Relaxed surfaces of ZnAlCrS4 (Imma)

Miller indices refer to the conventional cell with roughly a = 7.1 Å, b = 7.1 Å, c = 10.0 Å. A slab's termination, or an adsorbate's site, needn't be the most stable one. Unless it was free, the lattice is the bulk crystal's, which may come from another functional.

A (110) slab (8 Al, 8 Cr, 32 S and 8 Zn atoms), relaxed in r2SCAN with the first 26 atoms held:
56
Lattice="10.0033 0 0 0 10.0113 0 0 0 24.2832" pbc="T T F"
S 2.614 2.601 10.799
S 4.927 4.912 10.796
S 7.615 7.607 10.799
S 9.929 9.917 10.796
Al 7.524 0 10.891
Cr 5.023 2.503 10.891
Al 2.522 5.006 10.891
Cr 0.021 7.508 10.891
S 5.118 0.094 10.987
S 7.432 2.404 10.983
S 0.117 5.1 10.987
S 2.43 7.41 10.983
Zn 1.274 1.241 12.142
Zn 6.275 6.246 12.142
S 7.432 0.094 13.297
S 5.119 2.404 13.3
S 2.431 5.1 13.297
S 0.117 7.41 13.3
Al 5.027 0 13.392
Cr 7.528 2.503 13.392
Al 0.025 5.006 13.392
Cr 2.526 7.508 13.392
S 9.937 2.601 13.484
S 7.623 4.912 13.487
S 4.935 7.607 13.484
S 2.622 9.917 13.487
S 2.481 0.147 8.119
Zn 6.018 1.012 8.148
S 5.155 7.477 8.136
S 0.104 2.323 8.168
S 7.331 5.102 8.157
S 7.725 9.776 8.341
S 4.778 2.721 8.354
Cr 2.408 2.515 8.517
S 2.655 4.901 8.457
Cr 7.523 7.404 8.513
S 9.913 7.651 8.462
Al 0.251 0.009 8.564
Al 5.016 5.243 8.562
Zn 8.766 3.766 9.471
Zn 3.727 8.736 9.498
Zn 3.821 3.73 14.786
Zn 8.786 8.771 14.813
Al 2.531 0.236 15.721
Al 7.297 5.015 15.719
Cr 0.024 2.399 15.77
S 7.638 2.646 15.822
Cr 5.139 7.52 15.766
S 4.892 9.907 15.826
S 9.824 4.771 15.945
S 2.769 7.727 15.929
S 0.217 0.097 16.127
S 2.392 2.471 16.147
Zn 1.525 6.021 16.138
S 7.443 7.329 16.116
S 5.067 5.153 16.163

A (110) slab with CO added as an adsorbate (8 Al, 1 C, 8 Cr, 1 O, 32 S and 8 Zn atoms), relaxed in r2SCAN with the first 29 atoms held:
58
Lattice="10.0033 0 0 0 10.0113 0 0 0 24.2832" pbc="T T F"
S 2.481 0.147 6.869
Zn 6.018 1.012 6.898
S 0.104 2.323 6.918
S 7.331 5.102 6.907
S 5.155 7.477 6.886
S 4.778 2.721 7.104
S 7.725 9.776 7.091
S 2.655 4.901 7.207
S 9.913 7.651 7.212
Al 0.251 0.009 7.314
Cr 2.408 2.515 7.267
Al 5.016 5.243 7.312
Cr 7.523 7.404 7.263
Zn 8.766 3.766 8.221
Zn 3.727 8.736 8.248
S 2.614 2.601 9.549
S 4.927 4.912 9.546
S 7.615 7.607 9.549
S 9.929 9.917 9.546
Al 7.524 0 9.641
Cr 5.023 2.503 9.641
Al 2.522 5.006 9.641
Cr 0.021 7.508 9.641
S 5.118 0.094 9.737
S 7.432 2.404 9.733
S 0.117 5.1 9.737
S 2.43 7.41 9.733
Zn 1.274 1.241 10.892
Zn 6.275 6.246 10.892
S 5.127 2.415 12.045
S 7.482 0.062 12.081
S 7.623 4.88 12.105
Al 9.993 4.953 12.09
S 0.136 7.377 12.105
Cr 2.559 7.532 12.116
S 2.672 9.911 12.083
Cr 7.541 2.474 12.17
S 9.947 2.58 12.216
S 2.446 5.087 12.175
S 4.949 7.627 12.164
Al 5.107 0.036 12.252
Zn 3.867 3.682 13.58
Zn 8.808 8.735 13.567
Al 2.521 0.189 14.35
Al 7.331 5.031 14.369
Zn 1.634 5.921 14.483
Cr 5.137 7.511 14.457
Cr 0.014 2.414 14.603
S 7.611 2.659 14.561
S 9.817 4.79 14.646
S 2.782 7.728 14.649
S 4.891 9.908 14.582
S 0.243 0.056 14.831
S 7.44 7.319 14.822
S 2.424 2.409 14.88
S 5.105 5.154 14.875
C 9.893 2.369 16.633
O 9.822 2.323 17.758

A (110) slab with CO added as an adsorbate (8 Al, 1 C, 8 Cr, 1 O, 32 S and 8 Zn atoms), relaxed in r2SCAN with the first 29 atoms held:
58
Lattice="10.0033 0 0 0 10.0113 0 0 0 24.2832" pbc="T T F"
S 2.481 0.147 6.869
Zn 6.018 1.012 6.898
S 0.104 2.323 6.918
S 7.331 5.102 6.907
S 5.155 7.477 6.886
S 4.778 2.721 7.104
S 7.725 9.776 7.091
S 2.655 4.901 7.207
S 9.913 7.651 7.212
Al 0.251 0.009 7.314
Cr 2.408 2.515 7.267
Al 5.016 5.243 7.312
Cr 7.523 7.404 7.263
Zn 8.766 3.766 8.221
Zn 3.727 8.736 8.248
S 2.614 2.601 9.549
S 4.927 4.912 9.546
S 7.615 7.607 9.549
S 9.929 9.917 9.546
Al 7.524 0 9.641
Cr 5.023 2.503 9.641
Al 2.522 5.006 9.641
Cr 0.021 7.508 9.641
S 5.118 0.094 9.737
S 7.432 2.404 9.733
S 0.117 5.1 9.737
S 2.43 7.41 9.733
Zn 1.274 1.241 10.892
Zn 6.275 6.246 10.892
S 5.121 2.417 12.039
S 7.48 0.074 12.074
Al 9.96 5 12.092
S 0.131 7.398 12.102
Cr 2.554 7.54 12.115
S 2.664 9.92 12.09
Cr 7.526 2.49 12.162
S 9.927 2.604 12.172
S 7.602 4.902 12.186
S 2.432 5.096 12.166
S 4.942 7.639 12.155
Al 5.106 0.041 12.254
Zn 3.863 3.676 13.561
Zn 8.819 8.771 13.579
Al 2.52 0.192 14.359
Cr 5.134 7.528 14.446
Cr 0.042 2.404 14.462
S 7.655 2.614 14.545
Al 7.373 5.004 14.538
Zn 1.709 5.869 14.467
S 9.868 4.767 14.647
S 2.779 7.73 14.644
S 4.888 9.92 14.584
S 0.239 0.099 14.84
S 2.407 2.424 14.849
S 5.081 5.168 14.838
S 7.438 7.358 14.804
C 7.496 4.931 16.686
O 7.502 4.906 17.811

A (110) slab with CO added as an adsorbate (8 Al, 1 C, 8 Cr, 1 O, 32 S and 8 Zn atoms), relaxed in r2SCAN with the first 29 atoms held:
58
Lattice="10.0033 0 0 0 10.0113 0 0 0 24.2832" pbc="T T F"
S 2.481 0.147 6.869
Zn 6.018 1.012 6.898
S 0.104 2.323 6.918
S 7.331 5.102 6.907
S 5.155 7.477 6.886
S 4.778 2.721 7.104
S 7.725 9.776 7.091
S 2.655 4.901 7.207
S 9.913 7.651 7.212
Al 0.251 0.009 7.314
Cr 2.408 2.515 7.267
Al 5.016 5.243 7.312
Cr 7.523 7.404 7.263
Zn 8.766 3.766 8.221
Zn 3.727 8.736 8.248
S 2.614 2.601 9.549
S 4.927 4.912 9.546
S 7.615 7.607 9.549
S 9.929 9.917 9.546
Al 7.524 0 9.641
Cr 5.023 2.503 9.641
Al 2.522 5.006 9.641
Cr 0.021 7.508 9.641
S 5.118 0.094 9.737
S 7.432 2.404 9.733
S 0.117 5.1 9.737
S 2.43 7.41 9.733
Zn 1.274 1.241 10.892
Zn 6.275 6.246 10.892
S 5.122 2.41 12.043
S 7.47 0.069 12.099
S 7.645 4.896 12.113
Al 0.052 5.03 12.117
S 2.455 5.086 12.079
S 0.123 7.411 12.089
Cr 2.529 7.497 12.117
S 2.651 9.902 12.103
Cr 7.53 2.487 12.163
S 9.929 2.61 12.179
S 4.932 7.622 12.17
Al 5.089 0.026 12.254
Zn 3.824 3.718 13.48
Zn 8.813 8.737 13.597
Al 2.493 0.174 14.365
Al 7.347 5.03 14.371
Cr 0.024 2.445 14.471
Cr 5.085 7.506 14.464
S 7.648 2.685 14.571
S 9.908 4.834 14.586
S 2.699 7.633 14.589
S 4.842 9.891 14.604
S 2.4 2.446 14.83
S 5.081 5.136 14.848
S 7.409 7.312 14.84
S 0.22 0.12 14.856
Zn 1.832 5.703 15.193
C 2.74 4.789 16.821
O 3.119 4.402 17.806

A (110) slab with CO added as an adsorbate (8 Al, 1 C, 8 Cr, 1 O, 32 S and 8 Zn atoms), relaxed in r2SCAN with the first 29 atoms held:
58
Lattice="10.0033 0 0 0 10.0113 0 0 0 24.2832" pbc="T T F"
S 2.481 0.147 6.869
Zn 6.018 1.012 6.898
S 0.104 2.323 6.918
S 7.331 5.102 6.907
S 5.155 7.477 6.886
S 4.778 2.721 7.104
S 7.725 9.776 7.091
S 2.655 4.901 7.207
S 9.913 7.651 7.212
Al 0.251 0.009 7.314
Cr 2.408 2.515 7.267
Al 5.016 5.243 7.312
Cr 7.523 7.404 7.263
Zn 8.766 3.766 8.221
Zn 3.727 8.736 8.248
S 2.614 2.601 9.549
S 4.927 4.912 9.546
S 7.615 7.607 9.549
S 9.929 9.917 9.546
Al 7.524 0 9.641
Cr 5.023 2.503 9.641
Al 2.522 5.006 9.641
Cr 0.021 7.508 9.641
S 5.118 0.094 9.737
S 7.432 2.404 9.733
S 0.117 5.1 9.737
S 2.43 7.41 9.733
Zn 1.274 1.241 10.892
Zn 6.275 6.246 10.892
S 5.118 2.418 12.044
S 7.478 0.065 12.081
S 7.625 4.884 12.107
Al 9.995 4.99 12.094
S 0.132 7.392 12.107
Cr 2.555 7.532 12.119
S 2.664 9.915 12.091
Cr 7.525 2.477 12.162
S 9.928 2.598 12.18
S 2.438 5.094 12.168
S 4.947 7.628 12.166
Al 5.103 0.038 12.257
Zn 3.858 3.691 13.581
Zn 8.807 8.749 13.591
Al 2.513 0.197 14.36
Al 7.339 5.018 14.376
Cr 0.03 2.402 14.474
Zn 1.608 5.937 14.543
Cr 5.14 7.507 14.46
S 7.641 2.649 14.55
S 2.781 7.728 14.645
S 4.885 9.907 14.585
S 9.82 4.762 14.662
S 0.228 0.094 14.838
S 7.443 7.313 14.824
S 2.395 2.424 14.855
S 5.111 5.15 14.873
O 5.43 2.367 19.857
C 5.912 1.471 20.339

A (110) slab (8 Al, 8 Cr, 32 S and 8 Zn atoms), relaxed in r2SCAN with the first 29 atoms held:
56
Lattice="10.0033 0 0 0 10.0113 0 0 0 24.2832" pbc="T T F"
S 2.481 0.147 6.869
Zn 6.018 1.012 6.898
S 0.104 2.323 6.918
S 7.331 5.102 6.907
S 5.155 7.477 6.886
S 4.778 2.721 7.104
S 7.725 9.776 7.091
S 2.655 4.901 7.207
S 9.913 7.651 7.212
Al 0.251 0.009 7.314
Cr 2.408 2.515 7.267
Al 5.016 5.243 7.312
Cr 7.523 7.404 7.263
Zn 8.766 3.766 8.221
Zn 3.727 8.736 8.248
S 2.614 2.601 9.549
S 4.927 4.912 9.546
S 7.615 7.607 9.549
S 9.929 9.917 9.546
Al 7.524 0 9.641
Cr 5.023 2.503 9.641
Al 2.522 5.006 9.641
Cr 0.021 7.508 9.641
S 5.118 0.094 9.737
S 7.432 2.404 9.733
S 0.117 5.1 9.737
S 2.43 7.41 9.733
Zn 1.274 1.241 10.892
Zn 6.275 6.246 10.892
S 5.118 2.416 12.044
S 7.479 0.063 12.08
S 7.625 4.882 12.105
Al 9.992 4.988 12.093
S 0.132 7.391 12.108
Cr 2.556 7.531 12.118
S 2.663 9.914 12.092
Cr 7.525 2.475 12.162
S 9.928 2.597 12.182
S 2.438 5.091 12.168
S 4.946 7.627 12.165
Al 5.104 0.036 12.258
Zn 3.858 3.687 13.582
Zn 8.807 8.747 13.59
Al 2.513 0.192 14.361
Al 7.339 5.015 14.374
Cr 0.03 2.402 14.476
Zn 1.606 5.937 14.526
Cr 5.138 7.506 14.46
S 7.641 2.646 14.552
S 2.78 7.728 14.648
S 4.886 9.905 14.585
S 9.819 4.761 14.666
S 0.228 0.091 14.84
S 7.443 7.31 14.821
S 2.396 2.419 14.859
S 5.112 5.148 14.87

A (110) slab (8 Al, 8 Cr, 32 S and 8 Zn atoms), relaxed in HSE06+D4 with the first 29 atoms held:
56
Lattice="10.0033 0 0 0 10.0113 0 0 0 24.2832" pbc="T T F"
S 2.481 0.147 6.869
Zn 6.018 1.012 6.898
S 0.104 2.323 6.918
S 7.331 5.102 6.907
S 5.155 7.477 6.886
S 4.778 2.721 7.104
S 7.725 9.776 7.091
S 2.655 4.901 7.207
S 9.913 7.651 7.212
Al 0.251 0.009 7.314
Cr 2.408 2.515 7.267
Al 5.016 5.243 7.312
Cr 7.523 7.404 7.263
Zn 8.766 3.766 8.221
Zn 3.727 8.736 8.248
S 2.614 2.601 9.549
S 4.927 4.912 9.546
S 7.615 7.607 9.549
S 9.929 9.917 9.546
Al 7.524 0 9.641
Cr 5.023 2.503 9.641
Al 2.522 5.006 9.641
Cr 0.021 7.508 9.641
S 5.118 0.094 9.737
S 7.432 2.404 9.733
S 0.117 5.1 9.737
S 2.43 7.41 9.733
Zn 1.274 1.241 10.892
Zn 6.275 6.246 10.892
S 7.475 0.072 12.05
S 5.132 2.407 12.014
S 2.683 9.902 12.042
Cr 7.528 2.477 12.13
S 9.919 2.61 12.136
S 7.641 4.87 12.06
Al -0.001 4.992 12.072
S 2.438 5.101 12.121
S 0.145 7.383 12.079
Cr 2.558 7.532 12.09
S 4.937 7.642 12.121
Al 5.106 0.034 12.208
Zn 3.861 3.698 13.499
Zn 8.815 8.749 13.53
Al 2.526 0.207 14.291
Al 7.333 5.013 14.31
Cr 0.033 2.41 14.419
Cr 5.142 7.517 14.406
S 7.648 2.662 14.507
Zn 1.63 5.929 14.525
S 4.885 9.912 14.525
S 9.825 4.767 14.578
S 2.788 7.738 14.582
S 7.444 7.297 14.747
S 0.251 0.103 14.759
S 2.392 2.429 14.773
S 5.112 5.164 14.792

A (110) slab with CO added as an adsorbate (8 Al, 1 C, 8 Cr, 1 O, 32 S and 8 Zn atoms), relaxed in HSE06+D4 with the first 29 atoms held:
58
Lattice="10.0033 0 0 0 10.0113 0 0 0 24.2832" pbc="T T F"
S 2.481 0.147 6.869
Zn 6.018 1.012 6.898
S 0.104 2.323 6.918
S 7.331 5.102 6.907
S 5.155 7.477 6.886
S 4.778 2.721 7.104
S 7.725 9.776 7.091
S 2.655 4.901 7.207
S 9.913 7.651 7.212
Al 0.251 0.009 7.314
Cr 2.408 2.515 7.267
Al 5.016 5.243 7.312
Cr 7.523 7.404 7.263
Zn 8.766 3.766 8.221
Zn 3.727 8.736 8.248
S 2.614 2.601 9.549
S 4.927 4.912 9.546
S 7.615 7.607 9.549
S 9.929 9.917 9.546
Al 7.524 0 9.641
Cr 5.023 2.503 9.641
Al 2.522 5.006 9.641
Cr 0.021 7.508 9.641
S 5.118 0.094 9.737
S 7.432 2.404 9.733
S 0.117 5.1 9.737
S 2.43 7.41 9.733
Zn 1.274 1.241 10.892
Zn 6.275 6.246 10.892
S 7.477 0.069 12.049
S 5.138 2.405 12.015
S 2.688 9.899 12.036
Cr 7.542 2.475 12.136
S 7.639 4.867 12.06
Al 10.002 4.958 12.067
S 2.442 5.094 12.13
S 0.147 7.367 12.077
Cr 2.56 7.531 12.088
S 4.937 7.641 12.119
Al 5.109 0.034 12.204
S 9.935 2.595 12.167
Zn 3.864 3.685 13.503
Zn 8.813 8.737 13.51
Al 2.528 0.201 14.284
Al 7.324 5.024 14.305
Cr 5.136 7.519 14.404
Cr 0.015 2.423 14.523
S 7.615 2.671 14.515
Zn 1.649 5.91 14.477
S 4.886 9.912 14.522
S 9.816 4.789 14.575
S 2.786 7.736 14.584
S 7.438 7.303 14.747
S 0.26 0.069 14.755
S 2.412 2.416 14.801
S 5.103 5.167 14.794
C 9.884 2.36 16.582
O 9.8 2.299 17.697
